Relaxed structures: R-3m PdCoO2(0001) on R3m InGaZnO4(11-20)

14 cells of PdCoO2(0001) on 2 of InGaZnO4(11-20), with [2-1-10] along [1-100]; the film is strained by +2.6% and −0.5% in the plane and −0.2% along its normal. The learned potential PET-MAD placed the film on the substrate, for up to three pairs of terminations. DFT then relaxed up to 6 Å on each side of the interface, with the rest of the substrate held and the rest of the film rigid, and the same atoms of each slab alone.

The interface (28 Co, 22 Ga, 22 In, 144 O, 28 Pd and 22 Zn atoms), relaxed in r2SCAN+rVV10:
266
Lattice="5.7329 0 0 -1.911 17.1474 0 0 0 43.2" pbc="T T F"
O 3.889 4.18 7.406
O 3.836 7.833 7.436
O 0.067 12.754 7.406
O 0.014 16.407 7.436
O 0.313 2.14 7.516
O 1.783 5.733 7.549
O 2.224 10.713 7.516
O 3.694 14.306 7.549
In 1.935 3.436 7.663
Ga 3.629 6.018 7.677
In 3.846 12.01 7.663
Ga -0.193 14.592 7.677
Zn 0.366 0.28 7.775
Zn 2.277 8.854 7.775
O 1.027 8.067 9.044
O 2.938 16.641 9.044
O 2.913 2 9.076
In 4.801 3.05 9.077
Zn -0.905 8.566 9.058
O -0.908 10.573 9.076
In 0.979 11.623 9.077
Zn 1.006 17.14 9.058
Ga 0.924 6.088 9.158
O 4.77 6.097 9.221
O 0.949 14.671 9.221
Ga 2.835 14.662 9.158
O 0.88 4.138 9.39
O 2.791 12.712 9.39
O -0.022 1.939 10.806
In 1.912 2.963 10.833
O 3.788 4.095 10.8
Ga 3.816 6.053 10.837
O 1.916 6.177 10.815
O 3.869 8.072 10.77
Zn 1.932 8.552 10.826
O 1.889 10.513 10.806
In 3.823 11.536 10.833
O -0.034 12.669 10.8
Ga -0.006 14.627 10.837
O 3.827 14.751 10.815
O 0.047 16.645 10.77
Zn -1.89 17.125 10.826
Zn 2.867 0.006 12.463
O 2.867 1.974 12.463
In 4.777 3.033 12.463
O 0.956 4.107 12.463
Ga 0.956 6.055 12.463
O 4.777 6.074 12.463
O 0.956 8.024 12.463
Zn -0.956 8.58 12.463
O -0.956 10.547 12.463
In 0.956 11.607 12.463
O 2.867 12.68 12.463
O 0.955 14.647 12.463
Ga 2.867 14.629 12.463
O 2.867 16.597 12.463
Zn 0 0.006 14.118
O 0 1.974 14.118
In 1.911 3.033 14.118
O 3.822 4.107 14.118
O 1.911 6.074 14.118
Ga 3.822 6.055 14.118
O 3.822 8.024 14.118
Zn 1.911 8.58 14.118
O 1.911 10.547 14.118
In 3.822 11.607 14.118
O 0 12.68 14.118
Ga 0 14.629 14.118
O 3.822 14.647 14.118
O 0 16.597 14.118
Zn 2.867 0.006 15.773
O 2.867 1.974 15.773
In 4.777 3.033 15.773
O 0.956 4.107 15.773
Ga 0.956 6.055 15.773
O 4.777 6.074 15.773
O 0.956 8.024 15.773
Zn -0.956 8.58 15.773
O -0.956 10.547 15.773
In 0.956 11.607 15.773
O 2.867 12.68 15.773
O 0.955 14.647 15.773
Ga 2.867 14.629 15.773
O 2.867 16.597 15.773
Zn 0 0.006 17.427
O 0 1.974 17.427
In 1.911 3.033 17.427
O 3.822 4.107 17.427
O 1.911 6.074 17.427
Ga 3.822 6.055 17.427
O 3.822 8.024 17.427
Zn 1.911 8.58 17.427
O 1.911 10.547 17.427
In 3.822 11.607 17.427
O 0 12.68 17.427
Ga 0 14.629 17.427
O 3.822 14.647 17.427
O 0 16.597 17.427
Zn 2.867 0.006 19.082
O 2.867 1.974 19.082
In 4.777 3.033 19.082
O 0.956 4.107 19.082
Ga 0.956 6.055 19.082
O 4.777 6.074 19.082
O 0.956 8.024 19.082
Zn -0.956 8.58 19.082
O -0.956 10.547 19.082
In 0.956 11.607 19.082
O 2.867 12.68 19.082
O 0.955 14.647 19.082
Ga 2.867 14.629 19.082
O 2.867 16.597 19.082
Zn 0.033 0.016 20.689
O 0.01 1.973 20.727
In 1.923 3.034 20.703
O 3.834 4.104 20.741
Ga 3.793 6.048 20.698
O 1.897 6.052 20.727
O 3.789 8.03 20.72
Zn 1.899 8.605 20.728
In 3.829 11.622 20.726
Ga 0.011 14.628 20.737
O 3.835 14.63 20.74
O 1.913 10.565 20.763
O 0.012 12.669 20.76
O 0.021 16.615 20.755
O 0.929 4.078 22.317
O 4.745 6.126 22.322
O -0.935 10.497 22.342
O 1.017 14.657 22.334
O 2.882 16.627 22.323
Zn 2.934 0.09 22.371
O 2.898 2.055 22.386
In 4.807 3.004 22.422
Ga 0.9 6.007 22.366
O 0.923 7.96 22.357
Zn 4.753 8.541 22.383
O 2.898 12.665 22.433
Ga 2.913 14.628 22.437
In 0.966 11.612 22.451
Ga 3.74 6.053 23.938
Zn -1.791 17.127 23.866
O 0.093 1.949 24.017
In 1.939 3.196 23.981
O 1.848 5.846 23.99
O 3.698 7.926 24.038
Zn 1.754 8.458 24.02
O 1.88 10.394 23.996
In 3.841 11.483 23.972
O -0.01 12.695 24.034
Ga 0.16 14.687 24.017
O 3.984 14.857 23.975
O 0.122 16.749 24.041
O 4.059 4.219 24.08
Pd 1.664 5.26 26.028
Pd 0.312 7.605 25.994
Pd 4.588 0.043 26.071
Pd 0.207 2.354 26.054
Pd 3.06 2.423 26.104
Pd 4.462 4.736 26.061
Pd 3.311 7.684 26.092
Pd 4.56 10.046 26.053
Pd 1.652 10.144 26.055
Pd 0.041 12.461 26.082
Pd 2.857 12.505 26.122
Pd -1.643 14.833 26.08
Pd 1.296 14.799 26.085
Pd -0.026 17.128 26.064
O 1.69 5.034 28.044
O 1.838 0.129 28.084
O 0.329 2.568 28.068
O 4.574 5.03 28.058
O 0.206 7.497 28.105
O 3.082 7.503 28.075
O 1.574 9.947 28.073
O 4.442 9.936 28.148
O 0.064 12.384 28.095
O -1.464 14.833 28.091
O 4.693 0.133 28.155
O 3.213 2.574 28.165
O 2.923 12.397 28.186
O 1.448 14.836 28.184
Co 0.28 4.223 29.014
Co 3.149 4.226 29.04
Co 1.643 6.677 29.025
Co 4.519 6.674 29.029
Co 1.784 1.775 29.055
Co 4.647 1.774 29.078
Co 0.148 9.12 29.055
Co 3.018 9.125 29.05
Co 1.508 11.569 29.066
Co 4.38 11.571 29.076
Co 0.01 14.024 29.064
Co 2.87 14.025 29.101
Co -1.499 16.474 29.055
Co 1.371 16.469 29.085
O 0.368 0.957 30.005
O 3.216 0.973 30.016
O 1.719 3.422 29.991
O 4.598 3.432 29.999
O 0.229 5.857 29.981
O 3.089 5.867 29.981
O 1.598 8.3 29.994
O 4.46 8.302 30
O 0.091 10.754 30.009
O 2.952 10.754 30.012
O -1.404 13.21 30.015
O 1.438 13.205 30.022
O -0.061 15.657 30.009
O 2.823 15.675 30.023
Pd 0.364 0.96 31.999
Pd 3.231 0.96 31.999
Pd 1.729 3.41 31.999
Pd 4.596 3.41 31.999
Pd 0.228 5.859 31.999
Pd 3.094 5.859 31.999
Pd 1.593 8.309 31.999
Pd 4.459 8.309 31.999
Pd 0.091 10.758 31.999
Pd 2.958 10.758 31.999
Pd -1.41 13.208 31.999
Pd 1.456 13.208 31.999
Pd -0.045 15.658 31.999
Pd 2.821 15.658 31.999
O 0.367 0.955 33.964
O 3.234 0.955 33.964
O 1.732 3.405 33.964
O 4.598 3.405 33.964
O 0.231 5.854 33.964
O 3.097 5.854 33.964
O 1.595 8.304 33.964
O 4.462 8.304 33.964
O 0.094 10.754 33.964
O 2.96 10.754 33.964
O -1.407 13.203 33.964
O 1.459 13.203 33.964
O -0.043 15.653 33.964
O 2.824 15.653 33.964
Co 1.811 0.143 34.936
Co 4.678 0.143 34.936
Co 0.31 2.593 34.936
Co 3.176 2.593 34.936
Co 1.675 5.042 34.936
Co 4.541 5.042 34.936
Co 0.173 7.492 34.936
Co 3.04 7.492 34.936
Co 1.538 9.941 34.936
Co 4.405 9.941 34.936
Co 0.037 12.391 34.936
Co 2.903 12.391 34.936
Co -1.465 14.841 34.936
Co 1.402 14.841 34.936
O 1.759 1.779 35.79
O 4.626 1.779 35.79
O 0.258 4.229 35.79
O 3.124 4.229 35.79
O 1.623 6.678 35.79
O 4.489 6.678 35.79
O 0.121 9.128 35.79
O 2.987 9.128 35.79
O 1.486 11.577 35.79
O 4.353 11.577 35.79
O -0.015 14.027 35.79
O 2.851 14.027 35.79
O -1.517 16.477 35.79
O 1.349 16.477 35.79

The strained slab of R-3m PdCoO2(0001) alone (28 Co, 56 O and 28 Pd atoms), relaxed in r2SCAN+rVV10:
112
Lattice="5.7329 0 0 -1.911 17.1474 0 0 0 23.04" pbc="T T F"
Pd 1.814 0.148 6.656
Pd 4.68 0.148 6.656
Pd 0.312 2.598 6.656
Pd 3.179 2.598 6.656
Pd 1.677 5.048 6.656
Pd 4.544 5.047 6.656
Pd 0.176 7.497 6.656
Pd 3.042 7.497 6.656
Pd 1.541 9.947 6.656
Pd 4.407 9.947 6.656
Pd 0.039 12.396 6.656
Pd 2.906 12.396 6.656
Pd -1.462 14.846 6.656
Pd 1.404 14.846 6.656
O 1.83 0.134 8.694
O 4.697 0.134 8.694
O 0.329 2.584 8.694
O 3.195 2.584 8.694
O 1.694 5.034 8.694
O 4.56 5.034 8.694
O 0.193 7.483 8.694
O 3.059 7.483 8.694
O 1.557 9.933 8.694
O 4.424 9.933 8.694
O 0.056 12.382 8.694
O 2.922 12.383 8.694
O -1.446 14.832 8.694
O 1.421 14.832 8.694
Co 1.774 1.772 9.64
Co 4.64 1.772 9.64
Co 0.272 4.222 9.64
Co 3.139 4.222 9.64
Co 1.637 6.671 9.64
Co 4.504 6.671 9.64
Co 0.136 9.121 9.64
Co 3.002 9.121 9.64
Co 1.501 11.571 9.64
Co 4.367 11.571 9.64
Co -0.001 14.02 9.64
Co 2.866 14.02 9.64
Co -1.502 16.47 9.64
Co 1.364 16.47 9.64
O 0.352 0.961 10.59
O 3.218 0.961 10.591
O 1.717 3.41 10.59
O 4.583 3.41 10.59
O 0.215 5.86 10.591
O 3.082 5.86 10.59
O 1.58 8.309 10.59
O 4.447 8.309 10.59
O 0.079 10.759 10.59
O 2.945 10.759 10.591
O -1.423 13.209 10.59
O 1.444 13.209 10.59
O -0.058 15.658 10.59
O 2.808 15.658 10.59
Pd 0.355 0.958 12.589
Pd 3.221 0.958 12.589
Pd 1.72 3.407 12.589
Pd 4.586 3.407 12.589
Pd 0.218 5.857 12.589
Pd 3.085 5.857 12.589
Pd 1.583 8.307 12.589
Pd 4.45 8.307 12.589
Pd 0.082 10.756 12.589
Pd 2.948 10.756 12.589
Pd -1.42 13.206 12.589
Pd 1.447 13.206 12.589
Pd -0.055 15.656 12.589
Pd 2.812 15.656 12.589
O 0.358 0.953 14.554
O 3.224 0.953 14.554
O 1.723 3.403 14.554
O 4.589 3.403 14.554
O 0.221 5.852 14.554
O 3.088 5.852 14.554
O 1.586 8.302 14.554
O 4.453 8.302 14.554
O 0.085 10.752 14.554
O 2.951 10.752 14.554
O -1.417 13.201 14.554
O 1.45 13.201 14.554
O -0.052 15.651 14.554
O 2.815 15.651 14.554
Co 1.802 0.141 15.526
Co 4.668 0.141 15.526
Co 0.3 2.59 15.526
Co 3.167 2.59 15.526
Co 1.665 5.04 15.526
Co 4.532 5.04 15.526
Co 0.164 7.49 15.526
Co 3.031 7.49 15.526
Co 1.529 9.939 15.526
Co 4.396 9.939 15.526
Co 0.028 12.389 15.526
Co 2.894 12.389 15.526
Co -1.474 14.839 15.526
Co 1.393 14.839 15.526
O 1.75 1.777 16.38
O 4.616 1.777 16.38
O 0.248 4.226 16.38
O 3.115 4.226 16.38
O 1.613 6.676 16.38
O 4.48 6.676 16.38
O 0.112 9.126 16.38
O 2.978 9.126 16.38
O 1.477 11.575 16.38
O 4.343 11.575 16.38
O -0.025 14.025 16.38
O 2.842 14.025 16.38
O -1.526 16.474 16.38
O 1.34 16.474 16.38
